Relaxed crystal structures

Al32O (Pm-3m), no spin, relaxed in r2SCAN:
{"group": "Pm-3m", "cell": {"a": 8.02}, "sites": [["O", "1a", 0, 0, 0], ["Al", "6e", 0.2598, 0, 0], ["Al", "8g", 0.249, 0.249, 0.249], ["Al", "12h", 0.2516, 0.5, 0], ["Al", "6f", 0.2497, 0.5, 0.5]]}
